Relaxed point defects in AlGa2TlAs4 (I-4)

Each is one defect in a periodic cell, named by the atoms that it adds and removes. Nearby atoms may have rearranged, and its site needn't be the most stable one. Unless it was free, the lattice is the bulk crystal's, which may come from another functional.

As in place of one Ga atom (Al16As65Ga31Tl16, charge +2), relaxed in r2SCAN:
128
Lattice="0 -11.632 -11.5782 -11.632 0 -11.5782 11.632 0 -11.5782" pbc="T T T"
As 1.383 -10.116 -30.327
Al -2.931 -8.776 -28.939
As -1.54 -10.261 -27.567
As 4.258 -10.268 -27.592
As 1.54 -7.191 -27.568
Ga 2.904 -11.629 -26.07
Tl -5.814 -8.74 -26.027
Tl -0.003 -8.724 -25.998
Tl 5.81 -8.709 -26.03
Tl 0.014 -2.904 -26.022
As -4.242 -10.285 -24.527
As 1.566 -10.29 -24.524
As 7.393 -10.285 -24.514
As -1.568 -7.157 -24.523
As 4.241 -7.163 -24.526
As 1.563 -4.478 -24.526
Al -0.001 -11.628 -23.159
Al 5.81 -11.626 -23.162
Ga -8.697 -8.788 -23.174
Ga -2.902 -8.725 -23.153
Ga 2.904 -8.724 -23.153
Al -5.808 -5.824 -23.162
Al 0.003 -5.822 -23.159
Ga -2.899 -2.917 -23.153
As -7.142 -10.097 -21.794
As -1.359 -10.089 -21.791
As 4.446 -10.096 -21.793
As 10.237 -10.119 -21.775
As -4.444 -7.354 -21.792
As 1.361 -7.361 -21.791
As 7.146 -7.356 -21.793
As -1.363 -4.286 -21.791
As 4.449 -4.281 -21.786
As 1.365 -1.573 -21.795
Ga -5.788 -8.723 -20.284
Ga -0.001 -8.724 -20.283
Ga 5.786 -8.724 -20.284
Ga 0.004 -2.938 -20.284
Tl -2.902 -11.624 -20.243
Tl 2.902 -11.626 -20.23
Tl -8.663 -5.755 -20.168
Tl -2.904 -5.82 -20.229
Tl 2.9 -5.822 -20.243
Tl -2.973 -0.06 -20.163
As -4.466 -10.071 -18.733
As 1.34 -10.067 -18.734
As 7.128 -10.066 -18.734
As -7.131 -7.38 -18.737
As -1.341 -7.38 -18.735
As 4.464 -7.376 -18.733
As 10.245 -7.332 -18.748
As -4.472 -4.256 -18.74
As 1.348 -4.26 -18.73
As 7.152 -4.248 -18.719
As -1.344 -1.596 -18.738
As 4.478 -1.567 -18.721
Ga -5.806 -11.625 -17.365
Ga 0.002 -11.629 -17.369
Al -8.701 -8.673 -17.364
Al -2.903 -8.722 -17.375
Al 2.905 -8.728 -17.374
Ga -5.805 -5.807 -17.357
Ga 0.001 -5.822 -17.368
Ga 5.807 -5.824 -17.364
Al -8.713 -2.895 -17.362
Al -2.918 -2.925 -17.361
Al 2.904 -2.917 -17.369
Ga -5.827 -0.013 -17.355
Ga -11.576 -5.786 -17.349
Ga -0.055 -0.033 -17.348
As -1.546 -10.267 -16.005
As 4.268 -10.265 -16.001
As -4.267 -7.187 -16.003
As 1.548 -7.185 -16.003
As 7.373 -7.182 -16.011
As -1.541 -4.457 -16
As 4.271 -4.451 -15.991
As 10.086 -4.455 -16.005
As -7.36 -4.448 -16.003
As -4.271 -1.372 -16.003
As 1.547 -1.364 -16.005
As 7.362 -1.367 -15.993
Ga -2.902 -11.626 -14.495
Tl 0 -8.725 -14.475
Ga -8.719 -5.809 -14.495
Ga -2.921 -5.806 -14.499
Ga 2.9 -5.822 -14.494
Ga 8.725 -5.818 -14.491
Tl -5.817 -2.91 -14.453
Ga -2.915 -0.009 -14.495
Tl -0.016 -2.912 -14.443
Tl 5.814 -2.906 -14.445
As 1.564 -10.288 -12.968
As -1.564 -7.164 -12.967
As 7.378 -4.468 -12.95
As 4.237 -7.162 -12.933
As -4.257 -4.468 -12.948
As 1.564 -4.491 -12.927
As -7.374 -1.351 -12.947
As -1.564 -1.339 -12.947
As 4.251 -1.346 -12.949
As 10.066 -1.325 -12.926
Ga -2.932 -8.666 -11.595
Al -5.832 -5.805 -11.598
Al -0.055 -5.805 -11.593
Ga -8.711 -2.923 -11.592
Ga -2.918 -2.897 -11.593
Ga 2.899 -2.9 -11.577
Al -11.575 -0.018 -11.593
Al -5.796 -0.016 -11.599
As 1.397 -7.336 -10.199
As 4.456 -4.272 -10.228
As -1.362 -4.247 -10.217
As -4.446 -1.539 -10.207
As 1.364 -1.533 -10.213
As 7.177 -1.545 -10.226
As -0.002 -8.724 -8.686
Tl -2.97 -5.753 -8.738
Ga -5.817 -2.908 -8.715
Ga -0.005 -2.879 -8.706
Ga 5.815 -2.908 -8.703
Tl -8.665 -0.061 -8.738
As 1.342 -4.222 -7.16
As -1.349 -1.555 -7.155
As 4.47 -1.56 -7.163
Al -2.902 -2.9 -5.792
As 1.543 -1.364 -4.424
Ga 2.92 -0.014 -2.92

As in place of one Al atom (Al15As65Ga32Tl16, charge +2), relaxed in r2SCAN:
128
Lattice="0 -11.632 -11.5782 -11.632 0 -11.5782 11.632 0 -11.5782" pbc="T T T"
As 1.34 -10.065 -30.281
Al -2.906 -8.725 -28.942
As -1.549 -10.259 -27.568
As 4.27 -10.272 -27.578
As 1.542 -7.186 -27.573
Ga 2.905 -11.629 -26.067
Tl -5.805 -8.723 -26.022
Tl 0.003 -8.725 -26.016
As -4.249 -10.282 -24.525
As 1.564 -10.286 -24.523
As 7.356 -10.282 -24.536
As -1.565 -7.16 -24.524
As 4.254 -7.166 -24.521
As 1.569 -4.49 -24.525
Al 5.796 -11.627 -23.165
Ga -2.903 -8.724 -23.154
Ga 2.906 -8.727 -23.158
Al 0 -5.83 -23.159
Ga -8.718 -8.699 -23.103
Ga -2.917 -2.93 -23.1
As -7.158 -10.085 -21.8
As -1.36 -10.09 -21.795
As 4.446 -10.092 -21.789
As -4.451 -7.352 -21.8
As 1.365 -7.36 -21.791
As 7.189 -7.362 -21.779
As -1.359 -4.291 -21.782
As 4.443 -4.271 -21.779
As 1.401 -1.523 -21.754
As 10.228 -10.106 -21.75
Ga -11.58 -8.713 -20.263
Ga -5.806 -8.707 -20.282
Ga -0.004 -8.724 -20.29
Ga 5.802 -8.724 -20.289
Ga -0.055 -2.912 -20.264
Tl -8.665 -11.55 -20.18
Tl -2.903 -11.623 -20.246
Tl -8.709 -5.802 -20.226
Tl -2.927 -5.824 -20.226
Tl 2.901 -5.83 -20.238
Tl 8.725 -5.797 -20.238
Tl -2.973 -0.075 -20.173
As 10.274 -7.385 -18.751
As 1.353 -4.241 -18.751
As -4.472 -10.07 -18.746
As 1.344 -10.066 -18.745
As 7.142 -10.052 -18.725
As -7.16 -7.378 -18.737
As -1.34 -7.372 -18.746
As 4.471 -7.379 -18.731
As -4.475 -4.25 -18.735
As 7.156 -4.249 -18.731
As -1.344 -1.562 -18.703
As 4.484 -1.573 -18.73
Ga -5.804 -11.625 -17.36
Al -8.712 -8.712 -17.356
Al -2.921 -8.707 -17.397
Al 2.902 -8.73 -17.378
Ga -11.624 -5.825 -17.374
Ga -5.816 -5.816 -17.371
Ga -0.009 -5.806 -17.375
Ga 5.815 -5.815 -17.365
Al -2.92 -2.918 -17.356
Al 2.905 -2.903 -17.367
Ga -5.829 -0.006 -17.357
Ga -0.001 0.001 -17.331
As -1.553 -10.262 -16.041
As 4.253 -10.254 -15.979
As -4.27 -7.179 -16.007
As 1.556 -7.174 -16.008
As 7.36 -7.18 -16
As -7.362 -4.453 -16.007
As 10.075 -4.457 -16.007
As -1.542 -4.445 -15.995
As 4.27 -4.449 -16.002
As -4.271 -1.359 -15.999
As 1.548 -1.37 -15.992
As 7.378 -1.377 -15.981
Ga -2.916 -11.571 -14.51
Tl -5.832 -8.706 -14.474
Tl -0.08 -8.663 -14.519
Ga -8.711 -5.828 -14.501
Ga -2.924 -5.802 -14.502
Ga 2.905 -5.807 -14.489
Ga 8.723 -5.82 -14.486
Tl -11.558 -2.965 -14.516
Tl -5.803 -2.924 -14.474
Ga -8.72 -0.06 -14.508
Ga -2.908 0 -14.487
Tl -0.007 -2.902 -14.439
Tl 5.8 -2.903 -14.445
As 1.535 -10.251 -12.991
As 4.241 -7.173 -12.953
As 7.385 -4.452 -12.953
As 10.094 -1.378 -12.986
As -7.358 -1.348 -12.956
As -1.572 -7.139 -12.946
As -4.256 -4.464 -12.944
As 1.561 -4.467 -12.947
As -1.566 -1.342 -12.943
As 4.246 -1.345 -12.945
As -0.003 -11.629 -11.576
Ga -2.935 -8.71 -11.639
Al -5.815 -5.816 -11.591
Al 0 -5.8 -11.582
Al 5.815 -5.814 -11.586
Ga -8.696 -2.922 -11.639
Ga -2.906 -2.904 -11.58
Ga 2.903 -2.907 -11.576
Al -5.797 -0.003 -11.587
Al 0 0 -11.584
As 1.359 -7.338 -10.203
As -1.366 -4.272 -10.213
As 4.45 -4.277 -10.22
As -4.448 -1.54 -10.212
As 1.36 -1.542 -10.216
As 7.157 -1.544 -10.219
Ga -5.806 -2.904 -8.712
Ga 0 -2.905 -8.712
Ga 5.803 -2.92 -8.701
Tl 2.898 -0.005 -8.668
As 1.337 -4.255 -7.165
As -1.348 -1.563 -7.169
As 4.468 -1.557 -7.167
Al -2.903 -2.902 -5.801
Al 2.92 -2.924 -5.817
Ga -0.001 0 -5.82
As 1.551 -1.371 -4.462
